Relaxed structures: P4/mmm TiAl(101) on Fm-3m Ni(111)

3 cells of TiAl(101) on 8 of Ni(111), with [10-1] along [10-1]; the film is strained by +0.9% and −0.6% in the plane and +0.0% along its normal. The learned potential PET-MAD placed the film on the substrate, for up to three pairs of terminations. DFT then relaxed up to 6 Å on each side of the interface, with the rest of the substrate held and the rest of the film rigid, and the same atoms of each slab alone.

The strained slab of P4/mmm TiAl(101) alone (15 Al and 15 Ti atoms), relaxed in r2SCAN+rVV10:
30
Lattice="4.9059 0 0 0 8.4972 0 0 0 22.4" pbc="T T F"
Al 0.927 1.41 6.526
Al 0.927 4.243 6.525
Al 0.927 7.075 6.526
Ti 3.4 2.827 6.649
Ti 3.4 5.659 6.649
Ti 3.4 8.491 6.65
Al 4.269 1.411 8.888
Ti 1.81 2.828 8.898
Al 4.269 4.244 8.888
Ti 1.81 5.66 8.898
Al 4.269 7.076 8.888
Ti 1.81 8.492 8.898
Al 2.677 1.412 11.198
Ti 0.224 2.828 11.198
Al 2.677 4.244 11.198
Ti 0.224 5.661 11.198
Al 2.677 7.077 11.198
Ti 0.224 8.493 11.198
Al 1.085 1.412 13.509
Ti 3.537 2.826 13.483
Al 1.085 4.245 13.509
Ti 3.537 5.658 13.483
Al 1.085 7.077 13.509
Ti 3.537 8.491 13.483
Ti 1.939 2.825 15.757
Ti 1.939 5.657 15.757
Ti 1.939 8.49 15.757
Al 4.411 1.407 15.882
Al 4.411 4.239 15.882
Al 4.411 7.072 15.882
